Relaxed structures from a DFT study of C on Si's site at the intrinsic stacking fault on (111) in Si (Fd-3m)

They can include metastable forms and reference structures, such as a clean host or a free molecule. Learned potentials proposed many of the starting structures, and made any amorphous part.

A guest at one site (CSi191), relaxed in r2SCAN:
192
Lattice="11.5496 -6.6682 0 0 13.3363 0 0 0 25.1894" pbc="T T T"
Si 9.627 -3.336 2.345
Si 0.001 -0.001 2.34
Si 3.849 -0.002 2.345
Si 7.7 -0.001 2.335
Si 1.924 3.333 2.345
Si 9.625 3.335 2.345
Si 3.851 6.667 2.335
Si 7.702 6.667 2.345
Si 1.926 10.003 2.345
Si 5.786 -3.341 2.351
Si 5.765 3.327 2.351
Si 0.001 6.68 2.351
Si 1.923 -1.11 3.135
Si 5.778 -1.113 3.126
Si 9.626 -1.109 3.126
Si 0.001 2.219 3.135
Si 7.698 2.221 3.126
Si 1.926 5.559 3.126
Si 5.773 5.555 3.126
Si 9.628 5.558 3.135
Si 3.853 8.889 3.126
Si 7.714 -4.453 3.153
Si 3.838 2.215 3.153
Si 0.001 8.905 3.153
Si 7.723 -4.459 5.523
Si 1.921 -1.109 5.498
Si 5.778 -1.115 5.484
Si 9.626 -1.107 5.484
Si 0 2.217 5.498
Si 3.827 2.209 5.523
Si 7.696 2.221 5.484
Si 1.924 5.561 5.484
Si 5.772 5.554 5.484
Si 9.629 5.559 5.498
Si 0 8.918 5.523
Si 3.854 8.89 5.484
Si 9.657 -5.575 6.333
Si 3.851 -2.223 6.266
Si 7.705 -2.223 6.274
Si 1.893 1.093 6.332
Si 5.772 1.107 6.274
Si 9.623 1.116 6.274
Si 0 4.447 6.266
Si 3.845 4.445 6.274
Si 7.699 4.445 6.266
Si 1.927 7.784 6.274
Si 5.778 7.776 6.274
Si 0 11.15 6.332
Si 3.849 -2.223 8.619
Si 7.703 -2.222 8.629
Si 5.774 1.108 8.629
Si 9.622 1.114 8.629
Si 0 4.446 8.619
Si 3.846 4.446 8.629
Si 7.699 4.445 8.619
Si 1.927 7.782 8.629
Si 5.776 7.776 8.629
Si 9.669 -5.582 8.717
Si 1.88 1.086 8.717
Si 0 11.166 8.717
Si 5.776 -3.335 9.407
Si 9.63 -3.334 9.415
Si 3.847 -0.005 9.415
Si 7.7 0 9.418
Si 1.919 3.334 9.415
Si 5.773 3.333 9.407
Si 9.622 3.339 9.415
Si 0 6.67 9.407
Si 3.85 6.668 9.418
Si 7.703 6.663 9.415
Si 1.927 10.007 9.415
Si 0 0.001 9.764
Si 9.689 -3.414 11.78
Si 5.791 -3.343 11.777
C 0.001 0 11.797
Si 3.748 -0.015 11.781
Si 7.7 0 11.79
Si 1.86 3.254 11.781
Si 5.759 3.325 11.777
Si 9.662 3.43 11.78
Si 0.001 6.687 11.777
Si 3.85 6.668 11.79
Si 7.802 6.653 11.781
Si 1.887 10.098 11.78
Si 9.907 -5.72 12.465
Si 1.643 0.949 12.465
Si 0 11.439 12.465
Si 7.743 -2.268 12.569
Si 3.863 -2.23 12.567
Si 5.714 1.096 12.569
Si 9.642 1.172 12.569
Si 3.806 4.4 12.569
Si 7.687 4.438 12.567
Si 0 4.461 12.567
Si 1.908 7.839 12.569
Si 5.835 7.765 12.569
Si 9.679 -5.588 14.869
Si 3.856 -2.226 14.937
Si 7.71 -2.232 14.939
Si 1.871 1.08 14.87
Si 5.762 1.107 14.939
Si 9.628 1.125 14.939
Si 3.84 4.436 14.939
Si 7.693 4.442 14.937
Si 0 4.453 14.937
Si 1.922 7.793 14.939
Si 5.788 7.776 14.939
Si 0 11.176 14.87
Si 9.637 -3.36 15.699
Si 5.781 -3.337 15.729
Si 3.822 0.003 15.699
Si 7.7 0 15.719
Si 1.914 3.308 15.699
Si 5.769 3.331 15.729
Si 9.642 3.357 15.699
Si 0 6.675 15.729
Si 3.85 6.668 15.719
Si 7.729 6.671 15.699
Si 1.908 10.026 15.699
Si 0 0 15.783
Si 5.776 -3.335 18.084
Si 9.628 -3.349 18.066
Si 0 -0.001 18.127
Si 3.837 0.004 18.066
Si 7.7 -0.001 18.077
Si 1.922 3.32 18.066
Si 5.775 3.333 18.084
Si 9.636 3.343 18.066
Si 0 6.668 18.084
Si 3.85 6.668 18.078
Si 7.714 6.672 18.066
Si 1.915 10.011 18.066
Si 7.703 -4.447 18.868
Si 1.929 -1.114 18.884
Si 5.768 -1.107 18.859
Si 9.625 -1.121 18.859
Si 0.001 2.226 18.884
Si 3.848 2.221 18.868
Si 7.708 2.226 18.859
Si 1.926 5.547 18.859
Si 5.783 5.561 18.859
Si 9.622 5.554 18.884
Si 0.001 8.893 18.868
Si 3.843 8.894 18.859
Si 7.702 -4.447 21.228
Si 1.929 -1.115 21.242
Si 5.772 -1.11 21.224
Si 9.625 -1.116 21.224
Si 0.001 2.226 21.242
Si 3.85 2.221 21.228
Si 7.704 2.224 21.224
Si 1.926 5.552 21.224
Si 5.779 5.558 21.224
Si 9.622 5.554 21.242
Si 0.001 8.891 21.228
Si 3.847 8.892 21.224
Si 9.625 -5.557 22.024
Si 3.854 -2.226 22.027
Si 7.699 -2.223 22.014
Si 1.927 1.111 22.024
Si 5.777 1.112 22.014
Si 9.626 1.109 22.014
Si 0.001 4.449 22.027
Si 3.853 4.445 22.014
Si 7.697 4.442 22.027
Si 1.925 7.777 22.014
Si 5.774 7.78 22.014
Si 0.001 11.112 22.024
Si 9.625 -5.557 24.383
Si 3.855 -2.226 24.389
Si 7.701 -2.224 24.377
Si 1.926 1.111 24.383
Si 5.775 1.11 24.377
Si 9.626 1.111 24.377
Si 0.001 4.45 24.389
Si 3.85 4.444 24.377
Si 7.696 4.442 24.389
Si 1.926 7.779 24.377
Si 5.776 7.778 24.377
Si 0.001 11.112 24.383
Si 5.783 -3.339 25.177
Si 9.625 -3.335 25.172
Si 0.001 -0.001 25.17
Si 3.851 -0.001 25.172
Si 7.701 -0.001 25.165
Si 1.926 3.334 25.172
Si 5.769 3.329 25.177
Si 9.626 3.333 25.172
Si 0.001 6.675 25.177
Si 3.851 6.667 25.165
Si 7.7 6.668 25.172
Si 1.926 10.001 25.172

A guest at one site (CSi191), relaxed in r2SCAN:
192
Lattice="11.5496 -6.6682 0 0 13.3363 0 0 0 25.1894" pbc="T T T"
Si 9.626 -3.333 2.347
Si 0 0 2.336
Si 3.851 -0.001 2.347
Si 7.7 0 2.342
Si 1.925 3.335 2.347
Si 9.624 3.334 2.347
Si 3.85 6.668 2.342
Si 7.7 6.667 2.347
Si 1.927 10.002 2.347
Si 5.792 -3.344 2.363
Si 5.759 3.324 2.363
Si 0 6.687 2.363
Si 1.924 -1.111 3.125
Si 5.779 -1.115 3.133
Si 9.626 -1.107 3.133
Si 0.001 2.221 3.125
Si 7.696 2.221 3.133
Si 1.925 5.561 3.133
Si 5.772 5.554 3.133
Si 9.626 5.557 3.125
Si 3.855 8.889 3.133
Si 7.722 -4.458 3.167
Si 3.829 2.21 3.167
Si 0.001 8.916 3.167
Si 7.738 -4.467 5.543
Si 1.919 -1.108 5.482
Si 5.778 -1.117 5.491
Si 9.628 -1.106 5.491
Si 0 2.216 5.482
Si 3.812 2.201 5.543
Si 7.693 2.223 5.491
Si 1.922 5.562 5.491
Si 5.772 5.551 5.491
Si 9.631 5.56 5.482
Si 0 8.935 5.543
Si 3.857 8.891 5.491
Si 9.682 -5.59 6.347
Si 3.846 -2.221 6.269
Si 7.709 -2.228 6.278
Si 1.868 1.078 6.347
Si 5.766 1.106 6.278
Si 9.625 1.122 6.278
Si 0 4.441 6.269
Si 3.841 4.44 6.278
Si 7.704 4.447 6.269
Si 1.925 7.79 6.278
Si 5.784 7.775 6.278
Si 0 11.179 6.347
Si 7.742 -2.262 8.629
Si 3.859 -2.228 8.623
Si 5.719 1.094 8.629
Si 9.637 1.168 8.629
Si 3.807 4.406 8.629
Si 7.691 4.44 8.623
Si 0 4.456 8.623
Si 1.912 7.836 8.629
Si 5.83 7.762 8.629
Si 9.904 -5.718 8.733
Si 1.645 0.95 8.733
Si 0 11.436 8.733
Si 9.687 -3.414 9.41
Si 5.789 -3.342 9.409
C 0 0 9.402
Si 3.75 -0.014 9.41
Si 7.7 0 9.411
Si 1.863 3.254 9.41
Si 5.761 3.326 9.409
Si 9.663 3.427 9.41
Si 0 6.684 9.409
Si 3.85 6.668 9.411
Si 7.8 6.654 9.41
Si 1.887 10.095 9.41
Si 0 0 11.439
Si 5.775 -3.334 11.78
Si 9.629 -3.333 11.776
Si 3.848 -0.004 11.776
Si 7.7 0 11.782
Si 1.92 3.335 11.776
Si 5.775 3.334 11.78
Si 9.622 3.338 11.776
Si 0 6.668 11.78
Si 3.85 6.668 11.782
Si 7.702 6.664 11.776
Si 1.928 10.006 11.776
Si 9.667 -5.582 12.481
Si 1.882 1.087 12.481
Si 0 11.163 12.481
Si 3.85 -2.223 12.573
Si 7.701 -2.225 12.568
Si 5.772 1.111 12.568
Si 9.626 1.113 12.568
Si 0 4.445 12.573
Si 3.849 4.443 12.568
Si 7.699 4.445 12.573
Si 1.924 7.781 12.568
Si 5.777 7.78 12.568
Si 9.653 -5.573 14.883
Si 3.854 -2.225 14.943
Si 7.704 -2.225 14.942
Si 1.897 1.095 14.883
Si 5.771 1.109 14.942
Si 9.625 1.116 14.942
Si 0 4.45 14.943
Si 3.846 4.443 14.942
Si 7.696 4.443 14.943
Si 1.925 7.784 14.942
Si 5.779 7.777 14.942
Si 0 11.146 14.883
Si 9.63 -3.351 15.71
Si 5.779 -3.336 15.733
Si 0 0 15.732
Si 3.833 0.004 15.71
Si 7.7 0 15.732
Si 1.921 3.317 15.71
Si 5.772 3.332 15.733
Si 9.637 3.347 15.71
Si 0.001 6.672 15.733
Si 3.85 6.668 15.732
Si 7.717 6.673 15.71
Si 1.913 10.015 15.71
Si 5.775 -3.334 18.089
Si 9.625 -3.344 18.075
Si 0 0 18.092
Si 3.842 0.004 18.075
Si 7.7 0 18.089
Si 1.925 3.324 18.075
Si 5.775 3.334 18.089
Si 9.633 3.339 18.074
Si 0 6.668 18.089
Si 3.85 6.668 18.089
Si 7.709 6.672 18.075
Si 1.917 10.007 18.075
Si 7.701 -4.446 18.874
Si 1.926 -1.112 18.876
Si 5.769 -1.108 18.869
Si 9.625 -1.119 18.869
Si 0.001 2.223 18.876
Si 3.849 2.222 18.874
Si 7.706 2.226 18.869
Si 1.925 5.55 18.869
Si 5.781 5.56 18.869
Si 9.625 5.557 18.876
Si 0.001 8.892 18.874
Si 3.844 8.894 18.869
Si 7.7 -4.446 21.234
Si 1.927 -1.113 21.239
Si 5.772 -1.11 21.232
Si 9.625 -1.115 21.232
Si 0.001 2.224 21.239
Si 3.85 2.222 21.234
Si 7.703 2.224 21.232
Si 1.925 5.553 21.232
Si 5.779 5.558 21.232
Si 9.623 5.555 21.239
Si 0.001 8.891 21.234
Si 3.847 8.893 21.232
Si 9.625 -5.557 22.024
Si 3.852 -2.224 22.031
Si 7.698 -2.223 22.021
Si 1.926 1.111 22.024
Si 5.777 1.113 22.021
Si 9.626 1.109 22.021
Si 0.001 4.447 22.031
Si 3.853 4.446 22.021
Si 7.699 4.444 22.031
Si 1.925 7.777 22.021
Si 5.774 7.781 22.021
Si 0.001 11.113 22.024
Si 9.624 -5.557 24.384
Si 3.855 -2.226 24.395
Si 7.7 -2.223 24.383
Si 1.927 1.112 24.384
Si 5.775 1.111 24.383
Si 9.626 1.111 24.383
Si 3.851 4.445 24.383
Si 7.696 4.442 24.395
Si 0.001 4.45 24.395
Si 1.925 7.779 24.383
Si 5.775 7.78 24.383
Si 0.001 11.112 24.384
Si 5.784 -3.339 25.186
Si 9.624 -3.334 25.175
Si 0.001 0 25.168
Si 3.852 0.001 25.175
Si 7.7 0 25.171
Si 1.927 3.334 25.175
Si 5.768 3.329 25.186
Si 9.626 3.332 25.175
Si 0.001 6.677 25.186
Si 3.851 6.668 25.171
Si 7.699 6.669 25.175
Si 1.925 10 25.175

A guest at one site (CSi191), relaxed in r2SCAN:
192
Lattice="11.5496 -6.6682 0 0 13.3363 0 0 0 25.1894" pbc="T T T"
Si 9.637 -3.341 0.01
Si 5.762 3.327 0.011
Si 1.925 10.017 0.01
Si 5.777 -3.334 2.343
Si 7.701 -0.002 2.343
Si 9.622 3.334 2.343
Si 0.001 6.67 2.343
Si 3.849 6.67 2.343
Si 7.699 6.666 2.343
Si 9.647 -3.347 2.381
Si 0.005 0.003 2.352
Si 3.845 0.003 2.352
Si 1.925 3.328 2.352
Si 5.752 3.321 2.381
Si 1.925 10.028 2.381
Si 7.702 -4.447 3.133
Si 5.773 -1.11 3.128
Si 9.628 -1.111 3.133
Si 7.698 2.221 3.133
Si 1.925 5.555 3.128
Si 5.772 5.557 3.133
Si 9.627 5.558 3.128
Si -0.001 8.894 3.132
Si 3.851 8.894 3.133
Si 1.925 -1.074 3.187
Si 0.033 2.204 3.187
Si 3.818 2.204 3.187
Si 7.698 -4.444 5.488
Si 5.766 -1.106 5.484
Si 9.623 -1.11 5.488
Si 7.702 2.224 5.488
Si 1.925 5.547 5.484
Si 5.777 5.558 5.488
Si 9.634 5.562 5.484
Si 0.001 8.889 5.488
Si 3.85 8.889 5.488
Si 1.925 -1.055 5.572
Si 0.049 2.195 5.572
Si 3.802 2.195 5.572
Si 9.629 -5.55 6.27
Si 7.692 -2.218 6.263
Si 11.546 -2.229 6.269
Si 5.772 1.118 6.27
Si 9.625 1.112 6.274
Si 3.855 4.439 6.27
Si 7.708 4.45 6.263
Si 1.925 7.77 6.263
Si 5.775 7.78 6.274
Si 0.008 11.113 6.27
Si 3.843 11.113 6.27
Si 1.926 1.112 6.613
Si 9.724 -5.548 8.616
Si 7.686 -2.215 8.615
Si 3.793 -2.142 8.616
C 1.925 1.111 8.625
Si 5.676 1.12 8.616
Si 9.625 1.112 8.628
Si 0.042 4.356 8.616
Si 3.808 4.356 8.616
Si 7.714 4.454 8.615
Si 1.925 7.764 8.615
Si 5.775 7.779 8.628
Si 0.057 11.195 8.616
Si 0.28 0.161 9.297
Si 3.572 0.161 9.297
Si 1.925 3.012 9.297
Si 5.735 -3.291 9.404
Si 9.617 -3.329 9.394
Si 7.643 0.013 9.404
Si 5.783 3.339 9.394
Si 9.665 3.377 9.404
Si 0.017 6.613 9.404
Si 3.833 6.612 9.404
Si 7.757 6.682 9.404
Si 1.925 9.993 9.394
Si 0.054 0.031 11.702
Si 3.797 0.031 11.702
Si 1.925 3.273 11.702
Si 5.767 -3.325 11.774
Si 9.62 -3.331 11.766
Si 7.688 0.003 11.774
Si 5.78 3.337 11.766
Si 9.634 3.343 11.774
Si 0.004 6.657 11.774
Si 3.847 6.657 11.774
Si 7.712 6.672 11.774
Si 1.925 9.997 11.766
Si 9.653 -5.56 12.534
Si 3.839 -2.196 12.534
Si 5.747 1.108 12.534
Si 0.018 4.423 12.534
Si 3.833 4.423 12.534
Si 0.011 11.14 12.534
Si 7.696 -2.221 12.565
Si 1.925 1.112 12.617
Si 9.625 1.112 12.558
Si 7.703 4.448 12.565
Si 1.925 7.776 12.565
Si 5.775 7.78 12.558
Si 9.637 -5.56 14.92
Si 3.848 -2.21 14.92
Si 7.702 -2.223 14.939
Si 5.763 1.108 14.92
Si 9.625 1.112 14.935
Si 0.01 4.437 14.92
Si 3.841 4.437 14.92
Si 7.699 4.445 14.939
Si 1.925 7.782 14.939
Si 5.775 7.78 14.935
Si 0.003 11.126 14.92
Si 1.925 1.112 14.979
Si 5.77 -3.33 15.722
Si 9.631 -3.337 15.718
Si 3.854 -0.002 15.743
Si 7.695 0.003 15.722
Si 1.926 3.338 15.743
Si 5.769 3.331 15.718
Si 9.63 3.338 15.722
Si 0.001 6.662 15.722
Si 3.85 6.662 15.722
Si 7.706 6.671 15.722
Si 11.547 6.667 15.743
Si 1.926 10.01 15.718
Si 5.772 -3.332 18.084
Si 9.627 -3.335 18.08
Si 3.854 -0.002 18.099
Si 7.697 0.002 18.084
Si 1.925 3.339 18.1
Si 5.773 3.333 18.08
Si 9.627 3.336 18.084
Si 0 6.665 18.084
Si 3.85 6.665 18.084
Si 7.703 6.67 18.084
Si 11.546 6.666 18.1
Si 1.925 10.005 18.08
Si 7.7 -4.443 18.871
Si 1.925 -1.113 18.88
Si 5.779 -1.113 18.885
Si 9.624 -1.112 18.871
Si -0.001 2.224 18.879
Si 3.851 2.224 18.88
Si 7.7 2.225 18.871
Si 1.925 5.561 18.885
Si 5.776 5.556 18.871
Si 9.621 5.555 18.885
Si 0.002 8.891 18.871
Si 3.848 8.891 18.871
Si 7.701 -4.445 21.235
Si 1.925 -1.112 21.239
Si 5.779 -1.114 21.247
Si 9.625 -1.112 21.235
Si -0.001 2.223 21.239
Si 3.851 2.223 21.239
Si 7.698 2.223 21.235
Si 1.925 5.562 21.247
Si 5.774 5.556 21.235
Si 9.62 5.554 21.247
Si 0.001 8.892 21.235
Si 3.849 8.892 21.235
Si 9.624 -5.556 22.03
Si 3.85 -2.223 22.03
Si 7.706 -2.226 22.035
Si 1.925 1.112 22.025
Si 5.775 1.112 22.03
Si 9.625 1.112 22.022
Si 0 4.446 22.03
Si 3.851 4.446 22.03
Si 7.693 4.442 22.035
Si 1.925 7.787 22.035
Si 5.775 7.78 22.022
Si 0 11.113 22.03
Si 9.626 -5.557 24.392
Si 3.849 -2.221 24.392
Si 7.71 -2.229 24.399
Si 1.925 1.111 24.385
Si 5.773 1.111 24.392
Si 9.625 1.111 24.383
Si 0.001 4.444 24.392
Si 3.849 4.444 24.392
Si 7.689 4.439 24.399
Si 1.925 7.792 24.399
Si 5.775 7.78 24.383
Si 0 11.115 24.392
Si 5.777 -3.334 25.174
Si 0.003 0.002 25.179
Si 3.847 0.002 25.18
Si 7.701 -0.001 25.174
Si 1.925 3.331 25.179
Si 9.623 3.334 25.174
Si 0 6.67 25.174
Si 3.85 6.67 25.174
Si 7.699 6.667 25.174

A guest at one site (CSi191), relaxed in r2SCAN:
192
Lattice="11.5496 -6.6682 0 0 13.3363 0 0 0 25.1894" pbc="T T T"
Si 9.647 -3.346 0.025
Si 5.753 3.322 0.025
Si 1.925 10.028 0.025
Si 5.781 -3.333 2.348
Si 0.006 0.004 2.341
Si 3.844 0.004 2.34
Si 7.702 -0.005 2.348
Si 1.925 3.327 2.34
Si 9.619 3.335 2.348
Si 0.004 6.673 2.348
Si 3.846 6.673 2.348
Si 7.698 6.663 2.348
Si 9.662 -3.356 2.401
Si 5.737 3.313 2.401
Si 1.925 10.046 2.401
Si 7.708 -4.449 3.135
Si 5.771 -1.109 3.129
Si 9.633 -1.116 3.135
Si 7.692 2.219 3.135
Si 1.925 5.552 3.129
Si 5.767 5.552 3.135
Si 9.629 5.56 3.129
Si 0 8.901 3.135
Si 3.85 8.901 3.135
Si 1.925 -1.045 3.206
Si 0.057 2.19 3.206
Si 3.793 2.19 3.206
Si 7.753 -4.461 5.487
Si 5.78 -1.114 5.486
Si 9.664 -1.149 5.486
Si 7.647 2.208 5.486
Si 5.735 5.519 5.486
Si 1.925 5.563 5.486
Si 9.62 5.555 5.486
Si 0.013 8.945 5.487
Si 3.837 8.945 5.486
Si 1.925 -0.791 5.595
Si 0.278 2.063 5.594
Si 3.573 2.063 5.594
Si 9.722 -5.565 6.266
Si 7.712 -2.229 6.262
Si 3.809 -2.134 6.266
C 1.925 1.112 6.268
Si 5.678 1.103 6.266
Si 9.625 1.112 6.265
Si 0.056 4.366 6.266
Si 3.794 4.366 6.266
Si 7.688 4.439 6.262
Si 1.925 7.794 6.262
Si 5.775 7.78 6.265
Si 0.042 11.203 6.266
Si 1.925 1.112 8.283
Si 3.856 -2.217 8.612
Si 7.707 -2.226 8.615
Si 5.773 1.104 8.612
Si 9.624 1.112 8.617
Si 0.008 4.448 8.612
Si 3.842 4.448 8.612
Si 7.693 4.442 8.615
Si 11.544 4.451 8.612
Si 1.925 7.788 8.615
Si 5.775 7.78 8.617
Si 9.626 7.772 8.612
Si 0.046 0.027 9.318
Si 3.804 0.027 9.318
Si 1.925 3.282 9.318
Si 5.779 -3.332 9.402
Si 9.633 -3.338 9.397
Si 7.7 -0.003 9.402
Si 5.767 3.33 9.397
Si 9.621 3.336 9.402
Si 0.003 6.671 9.402
Si 3.847 6.671 9.402
Si 7.699 6.665 9.402
Si 1.925 10.012 9.397
Si 0.029 0.017 11.719
Si 3.822 0.017 11.719
Si 1.925 3.302 11.719
Si 5.773 -3.331 11.775
Si 9.624 -3.333 11.77
Si 7.697 0.002 11.775
Si 5.776 3.335 11.77
Si 9.627 3.337 11.775
Si 0.001 6.666 11.775
Si 3.849 6.666 11.775
Si 7.703 6.67 11.775
Si 1.925 10.002 11.77
Si 9.641 -5.561 12.545
Si 3.846 -2.206 12.545
Si 5.759 1.107 12.545
Si 0.012 4.434 12.545
Si 3.838 4.434 12.545
Si 0.004 11.131 12.545
Si 7.699 -2.222 12.568
Si 1.925 1.112 12.572
Si 9.625 1.112 12.57
Si 7.7 4.446 12.568
Si 1.925 7.779 12.568
Si 5.775 7.78 12.57
Si 9.632 -5.56 14.928
Si 3.85 -2.214 14.928
Si 7.701 -2.223 14.942
Si 1.925 1.112 14.948
Si 5.768 1.108 14.928
Si 9.625 1.112 14.945
Si 0.007 4.442 14.928
Si 3.843 4.442 14.928
Si 7.698 4.445 14.942
Si 1.925 7.782 14.942
Si 5.775 7.78 14.945
Si 0 11.122 14.928
Si 5.772 -3.33 15.73
Si 9.63 -3.336 15.723
Si 0 0 15.737
Si 3.85 0 15.737
Si 7.696 0.002 15.73
Si 1.925 3.335 15.737
Si 5.77 3.332 15.723
Si 9.628 3.338 15.73
Si 0.002 6.665 15.73
Si 3.849 6.665 15.73
Si 7.704 6.67 15.73
Si 1.925 10.008 15.723
Si 5.773 -3.332 18.091
Si 9.626 -3.335 18.085
Si 3.852 -0.001 18.097
Si 7.697 0.001 18.091
Si 1.925 3.337 18.097
Si 5.773 3.333 18.085
Si 9.626 3.336 18.091
Si 0.001 6.666 18.091
Si 3.849 6.666 18.091
Si 7.702 6.669 18.091
Si 11.548 6.667 18.097
Si 1.925 10.005 18.085
Si 7.7 -4.443 18.877
Si 1.925 -1.112 18.881
Si 5.777 -1.112 18.889
Si 9.624 -1.112 18.877
Si -0.001 2.224 18.881
Si 3.851 2.224 18.881
Si 7.699 2.225 18.877
Si 1.925 5.56 18.889
Si 5.776 5.556 18.877
Si 9.623 5.556 18.889
Si 0.002 8.891 18.877
Si 3.848 8.891 18.877
Si 7.701 -4.445 21.239
Si 11.548 -4.444 21.241
Si 9.625 -1.112 21.239
Si 3.851 2.224 21.241
Si 7.699 2.223 21.239
Si 5.775 5.556 21.239
Si 0.001 8.892 21.239
Si 3.849 8.892 21.239
Si 1.925 12.224 21.241
Si 5.78 -1.114 21.253
Si 1.925 5.563 21.253
Si 9.62 5.554 21.253
Si 9.624 -5.555 22.033
Si 3.85 -2.224 22.033
Si 7.708 -2.227 22.043
Si 11.548 -2.222 22.033
Si 1.925 1.112 22.024
Si 5.776 1.113 22.033
Si 9.625 1.112 22.026
Si 3.851 4.446 22.033
Si 7.691 4.441 22.043
Si 1.925 7.789 22.043
Si 5.775 7.78 22.026
Si 0.001 11.112 22.033
Si 9.624 -5.558 24.394
Si 3.851 -2.222 24.394
Si 7.716 -2.232 24.41
Si 1.925 1.112 24.382
Si 5.775 1.11 24.394
Si 9.625 1.112 24.387
Si 0.001 4.446 24.394
Si 3.849 4.446 24.394
Si 7.683 4.436 24.41
Si 11.548 4.446 24.394
Si 1.925 7.799 24.41
Si 5.775 7.78 24.387
Si 5.779 -3.335 25.179
Si 0.001 0.001 25.173
Si 3.849 0.001 25.172
Si 7.703 -0.003 25.179
Si 1.925 3.333 25.172
Si 9.621 3.333 25.179
Si 0.001 6.673 25.179
Si 3.849 6.673 25.179
Si 7.697 6.665 25.179
